Relaxed structures from a DFT study of an O vacancy near the interface of amorphous Al2O3 on bixbyite In2O3(001)

They can include metastable forms and reference structures, such as a clean host or a free molecule. Learned potentials proposed many of the starting structures, and made any amorphous part.

A periodic cell (Al88In96O275), relaxed in HSE06:
459
Lattice="10.1571 10.1571 0 -10.1571 10.1571 0 0 0 26.5713" pbc="T T T"
O -3.704 4.009 0.166
O -3.73 14.158 0.177
O 1.932 4.487 0.253
O 1.939 14.67 0.257
O -6.294 9.497 0.363
O 3.867 9.495 0.365
In -7.485 7.785 0.951
In 2.676 7.784 0.955
In -2.291 2.7 1.125
In 0.079 4.962 1.079
In -2.554 7.761 1.148
In 0.206 9.838 1.077
In -2.295 12.856 1.122
In 0.08 15.122 1.08
In 0.209 20.004 1.08
In 2.705 2.797 1.247
In 7.61 7.772 1.155
In 2.708 12.964 1.238
In -4.813 5.446 1.259
In 5.353 5.447 1.281
In -4.874 10.738 1.254
In 5.286 10.741 1.254
O -0.845 1.252 2.106
O 1.196 6.433 2.145
O -3.847 9.102 2.136
O 6.312 9.106 2.14
O -0.849 11.404 2.1
O 1.191 16.598 2.144
O -5.97 14.212 2.246
O 4.191 14.212 2.24
O -6.154 6.805 2.33
O 4.006 6.804 2.341
O -8.443 9.18 2.419
O 1.713 9.175 2.418
O -1.413 4.142 2.485
O -3.367 6.348 2.526
O -1.084 8.668 2.477
O -1.419 14.298 2.482
O -3.358 16.512 2.534
O -1.082 18.834 2.481
O -6.494 11.51 2.558
O 3.663 11.513 2.556
O -3.662 11.895 2.634
O 6.498 11.898 2.634
O 1.375 3.64 2.691
O 1.372 13.8 2.684
In 2.653 5.252 3.323
In -2.331 10.289 3.326
In 7.827 10.295 3.331
In 2.653 15.412 3.315
In -0.173 2.682 3.687
In -4.63 7.771 3.67
In 0.487 7.767 3.651
In 5.528 7.774 3.676
In -0.174 12.836 3.679
In 0.488 17.929 3.652
In -5.238 12.849 3.768
In 4.918 12.852 3.765
In -7.485 10.321 3.997
In 2.672 10.321 3.993
In -2.356 5.236 4.061
In -2.355 15.391 4.065
O 1.361 1.712 4.842
O -1.038 6.815 4.806
O -6.139 8.738 4.759
O 4.016 8.738 4.762
O 1.359 11.868 4.834
O -3.705 13.847 4.829
O 6.452 13.849 4.828
O -1.039 16.972 4.804
O 3.669 4.149 4.92
O 1.739 6.369 4.885
O -3.356 9.197 4.856
O 6.8 9.198 4.859
O -1.402 11.437 4.866
O 8.757 11.44 4.871
O 3.666 14.307 4.91
O 1.741 16.528 4.879
O -3.822 6.45 5.235
O 6.332 6.448 5.241
O -8.889 9.121 5.211
O 1.266 9.118 5.208
O -0.939 4.046 5.26
O -6.045 11.502 5.283
O 4.111 11.502 5.28
O -0.939 14.199 5.256
In 0.172 0.509 6.224
In -2.364 2.709 6.229
In 2.703 2.715 6.233
In 0.172 5.595 6.227
In -7.465 7.788 6.214
In -2.386 7.79 6.212
In 2.687 7.787 6.216
In 7.771 7.789 6.21
In -4.911 9.978 6.209
In 5.244 9.98 6.209
In 0.169 10.663 6.22
In -2.364 12.859 6.226
In 2.7 12.873 6.226
In -4.921 15.065 6.245
In 5.234 15.069 6.238
In 0.176 15.749 6.217
O 1.289 4.062 7.212
O 4.113 6.447 7.207
O -6.041 6.454 7.195
O -0.954 9.13 7.175
O -3.795 11.525 7.185
O 6.363 11.529 7.179
O 1.287 14.217 7.208
O -0.956 19.288 7.17
O -6.494 9.216 7.545
O 3.663 9.209 7.542
O -1.399 16.529 7.547
O -1.018 1.739 7.638
O -3.338 4.138 7.555
O -1.401 6.376 7.556
O -3.727 8.767 7.622
O 6.43 8.767 7.623
O 1.735 11.446 7.578
O -8.419 11.45 7.59
O -1.02 11.895 7.635
O -3.336 14.287 7.554
O 1.361 16.981 7.639
O 1.358 6.827 7.652
O -6.108 13.832 7.682
O 4.046 13.841 7.665
In 2.703 5.255 8.438
In -2.375 10.332 8.404
In 7.777 10.338 8.396
In 2.705 15.412 8.434
In -5.272 7.807 8.748
In 4.888 7.805 8.747
In -0.17 17.954 8.744
In 0.523 2.713 8.766
In -0.18 7.801 8.763
In -4.554 12.863 8.774
In 0.524 12.865 8.76
In 5.597 12.878 8.766
In -2.361 5.257 9.09
In -7.449 10.338 9.109
In 2.705 10.334 9.098
In -2.347 15.396 9.078
O -3.714 6.84 9.824
O 6.445 6.818 9.812
O -1.011 3.678 9.867
O 1.362 8.769 9.904
O -1.394 9.228 9.93
O 8.765 9.225 9.915
O -3.328 11.451 9.944
O 6.82 11.455 9.937
O -6.107 11.902 9.938
O 4.045 11.898 9.886
O -1.01 13.822 9.874
O 1.357 18.929 9.888
O 1.74 4.139 9.984
O 3.664 6.394 9.978
O 1.737 14.292 9.98
O 3.657 16.563 9.956
O -3.76 4.078 10.298
O -0.931 6.445 10.325
O -6.043 9.17 10.318
O 4.118 9.161 10.309
O 1.282 11.527 10.344
O -3.746 14.215 10.293
O -0.919 16.589 10.306
O 1.286 1.376 10.357
In 5.278 5.584 11.232
In 7.787 7.79 11.22
In -2.348 2.726 11.274
In 0.172 4.897 11.301
In -4.879 5.635 11.268
In -7.45 7.838 11.301
In -2.396 7.808 11.266
In 2.719 7.843 11.309
In -10.005 10.009 11.302
In 0.173 10.01 11.315
In -4.925 10.702 11.325
In 5.218 10.711 11.309
In 2.717 12.85 11.329
In -7.448 12.854 11.349
In -2.326 12.87 11.294
In 0.171 15.03 11.311
O 6.337 9.124 12.176
O -3.821 9.159 12.221
O -5.996 14.221 12.174
O 4.162 14.234 12.15
O 1.289 6.439 12.349
O 1.248 16.595 12.347
O -0.951 1.379 12.365
O -0.921 11.531 12.402
O -3.276 16.468 12.535
O -1.379 4.138 12.624
O -3.329 6.389 12.582
O -1.012 8.778 12.617
O -3.7 11.978 12.637
O 6.466 11.968 12.644
O -1.047 18.934 12.625
O -6.104 6.9 12.675
O 4.08 6.914 12.715
O -8.463 9.198 12.664
O 1.749 9.196 12.706
O -1.343 14.255 12.652
O 1.386 3.666 12.751
O -6.51 11.482 12.847
O 3.684 11.492 12.75
O 1.394 13.803 12.754
In 2.772 5.28 13.398
In -2.426 10.297 13.426
In 7.695 10.287 13.407
In 2.756 15.455 13.379
In 5.713 7.632 13.768
In 0.421 7.755 13.792
In 4.926 12.933 13.808
In 0.404 17.905 13.801
In -0.15 2.741 13.896
In -4.604 7.776 13.913
In -5.204 12.885 13.866
In -0.052 12.848 13.974
In -2.277 5.32 14.138
In -2.219 15.417 14.16
In 2.79 10.073 14.332
In -7.587 10.229 14.283
O 3.873 4.265 14.823
O -1.222 6.99 14.839
O 6.884 8.949 14.846
O 3.79 14.404 14.802
O -1.282 17.174 14.83
O -3.123 8.977 14.867
O -5.961 9.077 14.961
O 1.035 1.401 15.064
O -3.465 3.589 15.077
O -3.408 13.721 15.088
O -4.023 6.167 15.215
O -1.379 11.313 15.203
O 8.628 11.26 15.184
O -4.309 11.408 15.217
O 5.726 11.437 15.214
O 1.26 11.548 15.197
O -4.001 16.287 15.209
O 2.136 16.483 15.237
O -0.831 4.139 15.314
O 2.196 6.296 15.259
O -0.78 14.304 15.353
O 1.092 19.067 15.439
O 1.107 8.834 15.475
Al -2.845 12.155 15.795
Al 7.217 12.168 15.77
Al -2.119 8.077 15.944
Al 7.939 8.078 15.932
Al -0.04 0.171 16.081
Al -5.362 10.311 16.077
Al 0.08 10.309 16.124
Al -4.136 4.782 16.249
O -6.817 11.329 16.216
Al -4.146 14.888 16.229
Al 3.052 4.924 16.293
Al 4.61 10.646 16.279
Al 3.059 15.138 16.285
O 1.593 3.859 16.379
O 1.593 14.09 16.457
Al 1.907 2.084 16.712
Al 0.029 4.74 16.71
Al 1.619 7.267 16.689
Al 1.644 17.477 16.672
Al 0.042 14.953 16.759
O -1.004 9.079 16.932
O 3.617 11.928 16.94
Al 1.886 12.35 16.867
O -1.065 19.221 16.892
O -5.531 14.26 17.131
O 4.61 14.423 17.136
O 0.073 6.463 17.175
O 0.067 16.692 17.182
O -3.076 7.612 17.344
O 7.006 7.615 17.346
O -2.684 4.881 17.372
O -2.732 15.047 17.39
O 0.625 1.069 17.515
O 7.263 12.215 17.542
O -4.586 9.902 17.577
O 5.502 9.915 17.582
O 0.648 11.227 17.579
O -2.843 12.216 17.564
O 2.797 16.331 17.642
O 2.814 6.099 17.658
O 1.422 18.677 18.029
O 1.43 8.471 18.052
O -0.409 3.905 18.298
Al -0.333 18.305 18.345
O 2.435 2.781 18.448
Al -2.184 3.47 18.396
Al -2.561 6.322 18.387
Al -0.326 8.187 18.398
Al 4.052 13.243 18.398
Al -2.202 13.651 18.42
O -0.451 14.143 18.355
Al -2.611 16.495 18.396
Al -4.306 8.292 18.561
Al 5.802 8.306 18.573
O 2.275 13.024 18.615
Al -6.002 13.364 18.568
Al -3.662 10.968 18.726
Al 6.469 10.982 18.73
O -6.02 8.012 18.961
O 4.097 7.998 18.981
Al 1.077 3.58 19.347
Al -7.571 8.71 19.341
Al -9.419 10.852 19.259
Al 0.744 10.919 19.328
Al 3.313 6.214 19.412
O -3.97 6.575 19.355
O 6.17 6.602 19.399
Al 2.56 8.717 19.383
O -5.175 11.965 19.377
O 4.999 11.986 19.419
Al 3.379 16.374 19.38
O -1.295 17.122 19.44
O -1.272 6.975 19.454
Al 0.979 13.814 19.465
O -3.342 9.393 19.587
O 6.788 9.409 19.578
O -0.429 9.573 19.64
O 4.217 14.663 19.609
O -0.457 19.701 19.59
O -3.227 3.909 19.71
O 4.259 4.566 19.669
O -3.268 14.066 19.727
O -7.721 10.419 19.76
O 2.433 10.43 19.789
O 7.691 11.599 20.04
O -2.497 11.591 20.064
O 0.281 2.184 20.156
O 1.851 4.881 20.246
O 0.208 12.378 20.221
O 2.086 7.326 20.333
O 2.119 17.489 20.307
O 1.825 15.054 20.351
Al -4.249 5.289 20.551
Al 8.205 9.84 20.648
Al -4.247 15.48 20.6
Al -1.948 9.848 20.675
Al -6.249 11.173 20.776
Al 3.917 11.188 20.791
Al -3.693 12.729 20.928
Al 6.436 12.728 20.896
O -5.876 6.264 21.169
O 4.262 6.266 21.223
Al -1.621 6.785 21.257
Al -1.619 16.954 21.251
Al 3.667 4.244 21.425
Al 3.637 14.384 21.369
Al -0.938 2.265 21.54
O -7.083 12.64 21.504
O 3.068 12.623 21.544
Al -0.917 12.431 21.638
O -2.886 5.679 21.709
Al 1.64 6.16 21.656
O -4.653 11.398 21.748
O -2.873 15.844 21.73
Al 1.651 16.35 21.657
O -2.281 8.377 21.804
O 7.864 8.383 21.793
O -6.43 9.506 21.776
O 3.71 9.499 21.791
O 5.516 11.376 21.75
O -4.732 14.114 21.801
O 5.411 14.103 21.761
O -0.131 6.118 22.003
O 9.155 10.694 22.009
O -0.128 16.305 22.01
O -2.439 2.948 22.092
O -1.018 10.699 22.057
O -2.427 13.121 22.122
Al -6.176 7.717 22.166
Al 3.963 7.724 22.206
O 0.115 3.382 22.487
O 0.135 13.565 22.548
O 2.46 4.672 22.685
O 2.514 14.832 22.733
Al 1.793 2.851 22.799
Al 1.824 13.034 22.846
O 2.386 7.341 22.887
O -8.673 11.127 22.942
O 2.402 17.521 22.869
O 1.47 11.139 22.97
Al -3.249 4.253 23.059
Al -3.242 14.417 23.092
Al -7.228 10.155 23.21
Al 2.921 10.173 23.217
Al -3.235 8.311 23.345
Al 6.92 8.321 23.344
Al -0.009 0.092 23.396
Al -0.213 4.949 23.396
Al -0.006 10.24 23.426
Al -0.213 15.144 23.41
O -4.95 7.742 23.471
O 5.205 7.747 23.493
Al -4.444 11.364 23.49
Al 5.717 11.365 23.488
O 0.107 8.579 23.973
O -3.276 10.037 23.993
O 6.888 10.042 23.992
O 0.111 18.748 23.964
O -6.062 11.088 24.134
O 4.1 11.087 24.142
O -1.745 4.694 24.151
O -4.046 5.403 24.167
O -4.011 12.905 24.182
O 6.144 12.907 24.172
O -1.741 14.871 24.169
O -4.044 15.568 24.186
O -2.22 7.407 24.442
O -2.218 17.582 24.444
Al 1.757 17.874 24.549
O 1.628 3.149 24.582
O 0.848 5.867 24.562
Al 1.752 7.714 24.559
O 1.658 13.304 24.623
O 0.857 16.046 24.563
O -7.665 9.364 24.67
O 2.488 9.365 24.671
O -0.674 1.065 24.783
O -0.675 11.218 24.806
Al -5.336 6.366 24.893
Al 4.814 6.369 24.906
Al 2.301 4.852 25.14
Al 2.324 15.024 25.139
Al -2.674 5.827 25.239
Al -2.673 16.009 25.249
O 4.084 4.599 25.283
O 4.107 14.764 25.334
Al -0.715 7.789 25.406
Al -2.244 10.514 25.387
Al 7.919 10.523 25.382
Al -0.709 17.965 25.404
O 3.13 6.835 25.483
O 3.135 16.989 25.461
Al 0.458 2.261 25.581
Al 0.463 12.418 25.594
Al -4.912 13.446 25.587
Al 5.263 13.443 25.589
Al -6.938 10.646 25.758
Al 3.222 10.644 25.763
O -4.136 6.734 26.29
O 6.018 6.733 26.302
O 0.871 8.085 26.342
O -1.552 9.158 26.325
O 8.613 9.172 26.327
O 0.876 18.252 26.339
O -5.952 12.178 26.443
O 4.214 12.177 26.447
O -1.373 6.354 26.539
O -8.576 11.343 26.541
O -3.216 11.329 26.538
O 6.944 11.336 26.534
O -1.372 16.527 26.543
O -0.583 3.231 26.566
O 1.584 11.338 26.551
O -0.583 13.393 26.568
